Relaxed structures: Fd-3m HfMo2(110) on F-43m CdS(110)

2 cells of HfMo2(110) on 3 of CdS(110), with [001] along [1-1-2]; the film is strained by −4.7% and −4.7% in the plane and +4.7% along its normal. The learned potential PET-MAD placed the film on the substrate, for up to three pairs of terminations. DFT then relaxed up to 6 Å on each side of the interface, with the rest of the substrate held and the rest of the film rigid, and the same atoms of each slab alone.

The interface (33 Cd, 20 Hf, 40 Mo and 33 S atoms), relaxed in r2SCAN+rVV10:
126
Lattice="4.1451 5.862 0 -8.2902 5.862 0 0 0 50.4" pbc="T T F"
S -2.065 1.59 7.572
S -6.21 7.452 7.572
S -2.065 7.452 7.572
Cd 0.007 0.443 8.221
Cd -4.138 6.305 8.221
Cd 0.007 6.305 8.221
Cd -2.067 2.965 9.669
Cd 2.078 2.965 9.669
Cd -2.067 8.827 9.669
S -4.14 4.418 9.838
S 0.005 4.418 9.838
S -4.14 10.28 9.838
S -2.069 1.511 11.809
S -6.214 7.373 11.809
S -2.069 7.373 11.809
Cd 0.003 0.048 11.903
Cd -4.142 5.91 11.903
Cd 0.003 5.91 11.903
Cd -2.072 2.931 13.914
Cd 2.072 2.931 13.914
S -4.145 4.396 13.914
S 0 4.397 13.914
Cd -2.072 8.793 13.914
S -4.145 10.258 13.914
Cd 0 0 15.986
S -2.073 1.466 15.986
Cd -4.145 5.862 15.986
Cd 0 5.862 15.986
S -6.218 7.327 15.986
S -2.073 7.328 15.986
Cd -2.072 2.931 18.059
Cd 2.072 2.931 18.059
S -4.145 4.396 18.059
S 0 4.397 18.059
Cd -2.072 8.793 18.059
S -4.145 10.258 18.059
Cd 0 0 20.131
S -2.073 1.466 20.131
Cd -4.145 5.862 20.131
Cd 0 5.862 20.131
S -6.218 7.327 20.131
S -2.073 7.328 20.131
Cd -2.072 2.931 22.204
Cd 2.072 2.931 22.204
S -4.145 4.396 22.204
S 0 4.397 22.204
Cd -2.072 8.793 22.204
S -4.145 10.258 22.204
Cd 0.053 0.084 24.174
S -2.09 7.263 24.238
Cd -0.001 5.847 24.285
Cd -4.193 5.851 24.3
S 2.075 7.305 24.257
S -6.197 7.397 24.32
S -4.06 10.226 26.118
Cd -2.057 2.961 26.25
S -4.176 4.337 26.34
Cd -2.052 8.675 26.317
Cd 2.094 3.071 26.369
S -0.024 4.465 26.405
Cd -3.94 11.544 28.232
S -2.333 1.9 28.635
S -6.329 7.654 28.556
S -1.926 7.593 28.659
Cd -4.027 4.433 28.88
Cd -0.293 5.168 28.856
Mo 2.155 6.131 30.458
Mo -0.054 7.691 30.45
Mo -2.282 9.209 30.518
Hf 1.542 3.258 30.633
Hf -5.884 6.193 30.649
Hf -1.637 3.236 30.704
Hf -2.65 6.248 30.719
Mo -4.244 10.532 30.704
Mo -4.243 3.95 31.846
Mo -0.052 5.492 31.831
Mo -0.075 1.083 31.987
Mo -4.242 8.321 32.003
Mo -2.145 4.718 33.334
Hf 1.468 7.633 33.311
Hf -1.61 7.66 33.322
Mo -0.07 3.29 33.35
Hf 2.515 4.722 33.373
Mo -4.23 6.143 33.36
Mo -6.305 7.644 33.395
Hf -2.676 10.57 33.38
Mo -4.227 3.973 34.738
Mo -0.064 5.456 34.735
Mo -0.07 1.064 34.778
Mo -4.233 8.37 34.781
Hf -1.631 3.25 36.17
Hf 1.479 3.252 36.169
Hf -5.776 6.181 36.17
Hf -2.666 6.183 36.169
Mo 1.997 6.181 36.169
Mo -0.075 7.646 36.168
Mo -2.148 9.112 36.169
Mo -4.22 10.577 36.168
Mo -0.076 1.052 37.565
Mo -4.221 3.983 37.565
Mo -0.076 5.449 37.564
Mo -4.221 8.38 37.564
Mo -0.072 3.251 38.926
Mo -2.146 4.715 38.927
Hf 2.515 4.718 38.95
Mo -4.217 6.182 38.926
Mo -6.291 7.646 38.927
Hf -1.63 7.649 38.95
Hf 1.48 7.652 38.948
Hf -2.665 10.583 38.948
Mo -0.068 1.062 40.312
Mo -4.213 3.993 40.312
Mo -0.079 5.441 40.314
Mo -4.224 8.373 40.314
Hf 1.476 3.245 41.665
Hf -1.623 3.259 41.662
Hf -5.768 6.19 41.662
Hf -2.669 6.176 41.665
Mo 2.001 6.181 41.75
Mo -0.071 7.647 41.747
Mo -2.144 9.112 41.75
Mo -4.216 10.579 41.747
Mo -0.004 1.142 42.935
Mo -4.149 4.073 42.935
Mo -0.134 5.354 42.937
Mo -4.279 8.285 42.937

The strained slab of Fd-3m HfMo2(110) alone (20 Hf and 40 Mo atoms), relaxed in r2SCAN+rVV10:
60
Lattice="4.1451 5.862 0 -8.2902 5.862 0 0 0 25.6" pbc="T T F"
Mo 2.081 6.187 6.564
Mo -0.054 7.56 6.565
Mo -2.065 9.117 6.565
Mo -4.201 10.493 6.565
Hf -1.67 3.193 6.741
Hf 1.516 3.304 6.741
Hf -5.816 6.124 6.741
Hf -2.629 6.233 6.741
Mo -0.059 1.047 7.94
Mo -4.204 3.978 7.939
Mo -0.069 5.43 7.94
Mo -4.213 8.361 7.939
Hf 2.541 4.727 9.346
Hf 1.474 7.614 9.346
Hf -1.604 7.658 9.346
Hf -2.671 10.544 9.346
Mo -0.071 3.25 9.376
Mo -2.15 4.707 9.376
Mo -4.216 6.181 9.376
Mo -6.295 7.638 9.376
Mo -0.071 1.042 10.783
Mo -4.216 3.973 10.783
Mo -0.069 5.442 10.783
Mo -4.214 8.373 10.783
Hf -1.625 3.242 12.186
Hf 1.485 3.244 12.186
Hf -5.77 6.173 12.186
Hf -2.66 6.175 12.186
Mo 2.003 6.173 12.186
Mo -0.069 7.639 12.185
Mo -2.142 9.104 12.186
Mo -4.214 10.569 12.185
Mo -0.07 1.044 13.582
Mo -4.215 3.975 13.582
Mo -0.07 5.441 13.581
Mo -4.215 8.372 13.581
Mo -0.066 3.243 14.943
Mo -2.14 4.707 14.944
Mo -4.211 6.174 14.943
Mo -6.285 7.638 14.944
Hf 2.522 4.71 14.966
Hf -1.624 7.641 14.966
Hf 1.486 7.644 14.965
Hf -2.659 10.575 14.965
Mo -0.062 1.054 16.329
Mo -4.207 3.985 16.329
Mo -0.073 5.434 16.331
Mo -4.218 8.365 16.331
Hf 1.482 3.237 17.681
Hf -1.617 3.251 17.678
Hf -5.762 6.182 17.678
Hf -2.663 6.168 17.681
Mo 2.007 6.173 17.766
Mo -0.065 7.64 17.763
Mo -2.138 9.104 17.766
Mo -4.21 10.571 17.763
Mo 0.003 1.134 18.952
Mo -4.142 4.065 18.952
Mo -0.128 5.346 18.953
Mo -4.273 8.277 18.953

The interface (33 Cd, 20 Hf, 40 Mo and 33 S atoms), relaxed in r2SCAN+rVV10:
126
Lattice="4.1451 5.862 0 -8.2902 5.862 0 0 0 50.4" pbc="T T F"
S -2.065 1.59 7.445
S -6.21 7.452 7.445
S -2.065 7.452 7.445
Cd 0.007 0.443 8.094
Cd -4.138 6.305 8.094
Cd 0.007 6.305 8.094
Cd -2.067 2.965 9.542
Cd 2.078 2.965 9.542
Cd -2.067 8.827 9.542
S -4.14 4.418 9.711
S 0.005 4.418 9.711
S -4.14 10.28 9.711
S -2.069 1.511 11.683
S -6.214 7.373 11.683
S -2.069 7.373 11.683
Cd 0.003 0.048 11.777
Cd -4.142 5.91 11.777
Cd 0.003 5.91 11.777
Cd -2.072 2.931 13.787
Cd 2.072 2.931 13.787
S -4.145 4.396 13.787
S 0 4.397 13.787
Cd -2.072 8.793 13.787
S -4.145 10.258 13.787
Cd 0 0 15.86
S -2.073 1.466 15.86
Cd -4.145 5.862 15.86
Cd 0 5.862 15.86
S -6.218 7.327 15.86
S -2.073 7.328 15.86
Cd -2.072 2.931 17.932
Cd 2.072 2.931 17.932
S -4.145 4.396 17.932
S 0 4.397 17.932
Cd -2.072 8.793 17.932
S -4.145 10.258 17.932
Cd 0 0 20.005
S -2.073 1.466 20.005
Cd -4.145 5.862 20.005
Cd 0 5.862 20.005
S -6.218 7.327 20.005
S -2.073 7.328 20.005
Cd -2.072 2.931 22.077
Cd 2.072 2.931 22.077
S -4.145 4.396 22.077
S 0 4.397 22.077
Cd -2.072 8.793 22.077
S -4.145 10.258 22.077
S -2.092 7.232 24.011
Cd -0.061 0.06 24.099
S 2.017 7.345 24.139
Cd -4.128 5.758 24.212
Cd 0.001 5.782 24.237
S -6.189 7.29 24.173
Cd 2.09 3.067 26.044
Cd -2.21 8.81 25.995
S -4.212 4.195 26.208
S -4.157 10.398 26.26
S -0.011 4.352 26.402
Cd -2.089 2.618 26.518
S -2.298 6.647 27.323
Cd -0.665 0.516 28.014
Cd 0.408 6.391 28.067
Cd -4.882 5.223 28.446
S -6.334 7.754 28.6
Mo 2.028 4.177 29.345
Mo -2.209 7.096 29.517
S -1.899 3.171 29.794
Mo 2.058 6.473 30.608
Mo -2.076 9.458 30.631
Hf -4.689 7.877 30.693
Mo -0.001 7.934 30.703
Mo -4.146 10.796 30.671
Hf 0.449 2.023 30.761
Hf -0.452 5.035 30.863
Hf -3.531 4.949 30.982
Mo 2.071 4.194 32.098
Mo -6.248 5.68 32.055
Mo -2.084 2.704 32.212
Mo -2.075 7.176 32.194
Hf -0.527 0.54 33.496
Hf -4.665 3.496 33.539
Mo 0.014 3.479 33.547
Mo -4.168 6.425 33.529
Hf 0.543 6.429 33.529
Mo -6.229 7.855 33.491
Hf -3.629 9.364 33.477
Mo -2.067 4.96 33.595
Mo 2.072 4.217 34.914
Mo -6.226 5.683 34.925
Mo -2.068 7.162 34.94
Mo -2.08 2.744 34.952
Hf 0.513 2.024 36.346
Hf -3.632 4.955 36.346
Hf -0.521 4.956 36.346
Mo 2.07 6.421 36.346
Hf -4.666 7.887 36.346
Mo -0.003 7.886 36.345
Mo -2.075 9.352 36.346
Mo -4.148 10.817 36.345
Mo -2.076 2.759 37.728
Mo 2.071 4.228 37.728
Mo -6.221 5.69 37.728
Mo -2.074 7.159 37.728
Hf -0.527 0.554 39.123
Hf -4.672 3.485 39.123
Mo -0.03 3.47 39.101
Mo -2.083 4.924 39.102
Mo -4.175 6.401 39.101
Hf 0.52 6.432 39.114
Mo -6.228 7.855 39.102
Hf -3.625 9.363 39.114
Mo 2.063 4.217 40.433
Mo -2.082 7.148 40.433
Mo -2.09 2.734 40.597
Mo -6.235 5.665 40.597
Hf 0.541 2.06 41.793
Hf -3.604 4.99 41.793
Hf -0.487 5.002 41.795
Hf -4.632 7.933 41.795
Mo 2.067 6.469 41.908
Mo 0.044 7.897 41.907
Mo -2.078 9.4 41.908
Mo -4.101 10.828 41.907
Mo 2.063 4.201 43.04
Mo -2.082 7.132 43.04

The strained slab of Fd-3m HfMo2(110) alone (20 Hf and 40 Mo atoms), relaxed in r2SCAN+rVV10:
60
Lattice="4.1451 5.862 0 -8.2902 5.862 0 0 0 26.88" pbc="T T F"
Mo 2.04 4.16 6.676
Mo -2.105 7.091 6.675
Mo 2.065 6.42 7.819
Mo 0.016 7.868 7.818
Mo -2.08 9.35 7.819
Mo -4.128 10.799 7.818
Hf 0.531 2.026 7.919
Hf -3.614 4.957 7.919
Hf -0.499 4.967 7.939
Hf -4.644 7.898 7.939
Mo -2.09 2.716 9.13
Mo -6.235 5.647 9.13
Mo 2.054 4.181 9.299
Mo -2.091 7.112 9.299
Hf -0.522 0.536 10.608
Hf -4.668 3.468 10.608
Mo -0.021 3.454 10.638
Mo -2.084 4.913 10.638
Mo -4.166 6.385 10.638
Hf 0.528 6.418 10.612
Mo -6.229 7.844 10.638
Hf -3.617 9.349 10.612
Mo -2.081 2.729 12.027
Mo 2.076 4.211 12.041
Mo -6.226 5.66 12.027
Mo -2.069 7.142 12.041
Hf 0.511 2 13.443
Hf -3.634 4.931 13.443
Hf -0.524 4.932 13.443
Mo 2.067 6.397 13.443
Hf -4.669 7.863 13.443
Mo -0.005 7.862 13.442
Mo -2.078 9.328 13.443
Mo -4.15 10.793 13.442
Mo -2.079 2.735 14.825
Mo 2.068 4.204 14.825
Mo -6.224 5.666 14.825
Mo -2.077 7.135 14.825
Hf -0.529 0.53 16.22
Mo -0.032 3.446 16.198
Hf -4.674 3.461 16.22
Mo -2.085 4.9 16.199
Mo -4.177 6.377 16.198
Hf 0.518 6.408 16.211
Mo -6.23 7.831 16.199
Hf -3.627 9.339 16.211
Mo 2.061 4.193 17.53
Mo -2.084 7.124 17.53
Mo -2.092 2.71 17.694
Mo -6.237 5.641 17.694
Hf 0.538 2.036 18.89
Hf -3.607 4.967 18.89
Hf -0.489 4.978 18.892
Hf -4.635 7.909 18.892
Mo 2.065 6.445 19.005
Mo 0.041 7.873 19.004
Mo -2.08 9.376 19.005
Mo -4.104 10.804 19.004
Mo 2.061 4.177 20.137
Mo -2.084 7.108 20.137

The interface (33 Cd, 20 Hf, 40 Mo and 33 S atoms), relaxed in r2SCAN+rVV10:
126
Lattice="4.1451 5.862 0 -8.2902 5.862 0 0 0 50.4" pbc="T T F"
S -2.065 1.59 7.693
S -6.21 7.452 7.693
S -2.065 7.452 7.693
Cd 0.007 0.443 8.342
Cd -4.138 6.305 8.342
Cd 0.007 6.305 8.342
Cd -2.067 2.965 9.79
Cd 2.078 2.965 9.79
Cd -2.067 8.827 9.79
S -4.14 4.418 9.959
S 0.005 4.418 9.959
S -4.14 10.28 9.959
S -2.069 1.511 11.931
S -6.214 7.373 11.931
S -2.069 7.373 11.931
Cd 0.003 0.048 12.025
Cd -4.142 5.91 12.025
Cd 0.003 5.91 12.025
Cd -2.072 2.931 14.035
Cd 2.072 2.931 14.035
S -4.145 4.396 14.035
S 0 4.397 14.035
Cd -2.072 8.793 14.035
S -4.145 10.258 14.035
Cd 0 0 16.108
S -2.073 1.466 16.108
Cd -4.145 5.862 16.108
Cd 0 5.862 16.108
S -6.218 7.327 16.108
S -2.073 7.328 16.108
Cd -2.072 2.931 18.18
Cd 2.072 2.931 18.18
S -4.145 4.396 18.18
S 0 4.397 18.18
Cd -2.072 8.793 18.18
S -4.145 10.258 18.18
Cd 0 0 20.253
S -2.073 1.466 20.253
Cd -4.145 5.862 20.253
Cd 0 5.862 20.253
S -6.218 7.327 20.253
S -2.073 7.328 20.253
Cd -2.072 2.931 22.325
Cd 2.072 2.931 22.325
S -4.145 4.396 22.325
S 0 4.397 22.325
Cd -2.072 8.793 22.325
S -4.145 10.258 22.325
S -2.123 7.244 24.305
S 2.124 7.245 24.281
Cd -4.24 5.887 24.39
Cd 0.008 5.873 24.422
S -6.258 7.397 24.513
Cd -4.096 11.649 24.473
Cd -1.999 3.161 26.039
S -4.297 4.194 26.27
Cd -2.224 8.648 26.415
Cd 2.068 3.04 26.571
S 0.035 4.501 26.566
S -4.124 10.31 26.645
S -2.408 6.689 28.002
S -2.225 1.643 28.051
Cd -3.935 4.385 28.763
Cd 3.344 5.463 28.948
Cd 0.022 5.729 28.955
S -6.527 7.201 29.393
Mo 1.61 3.495 30.232
Mo -2.239 2.234 30.313
Mo -6.446 5.016 30.325
Mo -2.54 6.515 30.29
Mo 1.709 5.794 31.548
Hf 0.175 1.328 31.634
Hf -5.017 7.224 31.607
Mo -0.332 7.225 31.615
Mo -2.421 8.614 31.611
Mo -4.536 10.116 31.561
Hf -3.947 4.262 31.698
Hf -0.872 4.309 31.671
Mo -2.407 2.08 33.042
Mo 1.722 3.546 32.995
Mo -6.571 5.008 32.976
Mo -2.434 6.479 33.05
Mo -0.342 2.811 34.404
Mo -2.418 4.279 34.432
Mo -4.503 5.742 34.405
Hf 0.18 5.747 34.402
Hf 3.272 5.726 34.38
Mo -6.566 7.206 34.396
Hf -3.976 8.681 34.397
Hf -0.873 8.672 34.415
Mo -2.422 2.078 35.809
Mo 1.723 3.544 35.81
Mo -6.567 5.009 35.809
Mo -2.422 6.475 35.81
Hf 0.168 1.345 37.203
Hf -3.977 4.276 37.203
Hf -0.867 4.278 37.202
Mo 1.724 5.741 37.202
Hf -5.012 7.209 37.202
Mo -0.349 7.207 37.203
Mo -2.421 8.672 37.202
Mo -4.494 10.137 37.203
Mo -2.417 2.087 38.584
Mo 1.716 3.536 38.581
Mo -6.562 5.018 38.584
Mo -2.429 6.467 38.581
Mo -0.349 2.808 39.978
Mo -2.42 4.275 39.978
Mo -4.495 5.739 39.978
Hf 3.263 5.726 39.962
Hf 0.182 5.763 39.961
Mo -6.565 7.206 39.978
Hf -3.963 8.694 39.961
Hf -0.882 8.657 39.962
Mo -2.432 2.062 41.43
Mo 1.738 3.557 41.424
Mo -6.577 4.993 41.43
Mo -2.407 6.488 41.424
Hf 0.141 1.302 42.601
Hf -4.004 4.233 42.601
Hf -0.83 4.318 42.602
Hf -4.975 7.249 42.602
Mo 1.731 5.74 42.714
Mo -0.352 7.207 42.718
Mo -2.414 8.671 42.714
Mo -4.497 10.138 42.718

The strained slab of Fd-3m HfMo2(110) alone (20 Hf and 40 Mo atoms), relaxed in r2SCAN+rVV10:
60
Lattice="4.1451 5.862 0 -8.2902 5.862 0 0 0 25.6" pbc="T T F"
Mo -2.309 2.261 6.659
Mo 1.593 3.383 6.658
Mo -6.454 5.193 6.659
Mo -2.552 6.314 6.658
Mo 1.714 5.754 7.789
Mo -0.359 7.219 7.789
Mo -2.431 8.685 7.789
Mo -4.504 10.15 7.789
Hf 0.153 1.348 7.905
Hf -3.992 4.279 7.905
Hf -0.869 4.298 7.905
Hf -5.014 7.229 7.905
Mo -2.429 2.093 9.243
Mo 1.712 3.553 9.244
Mo -6.574 5.024 9.243
Mo -2.433 6.484 9.244
Mo -0.359 2.823 10.647
Mo -2.431 4.288 10.647
Hf 3.263 5.746 10.615
Mo -4.504 5.754 10.647
Hf 0.165 5.762 10.614
Mo -6.576 7.219 10.647
Hf -3.98 8.693 10.614
Hf -0.883 8.677 10.615
Mo -2.432 2.09 12.03
Mo 1.713 3.556 12.031
Mo -6.577 5.021 12.03
Mo -2.431 6.487 12.031
Hf 0.159 1.357 13.424
Hf -3.986 4.288 13.424
Hf -0.876 4.29 13.424
Mo 1.714 5.753 13.423
Hf -5.021 7.221 13.424
Mo -0.358 7.219 13.424
Mo -2.431 8.684 13.423
Mo -4.503 10.149 13.424
Mo -2.427 2.099 14.805
Mo 1.706 3.548 14.802
Mo -6.572 5.03 14.805
Mo -2.438 6.479 14.802
Mo -0.359 2.82 16.199
Mo -2.429 4.287 16.199
Hf 3.253 5.738 16.183
Mo -4.504 5.751 16.199
Hf 0.173 5.774 16.182
Mo -6.574 7.218 16.199
Hf -3.972 8.706 16.182
Hf -0.892 8.669 16.183
Mo 1.729 3.569 17.645
Mo -2.416 6.5 17.645
Mo -2.441 2.074 17.651
Mo -6.586 5.005 17.651
Hf 0.132 1.313 18.822
Hf -4.014 4.245 18.822
Hf -0.84 4.33 18.823
Hf -4.985 7.261 18.823
Mo 1.721 5.752 18.935
Mo -0.361 7.219 18.939
Mo -2.424 8.683 18.935
Mo -4.506 10.15 18.939
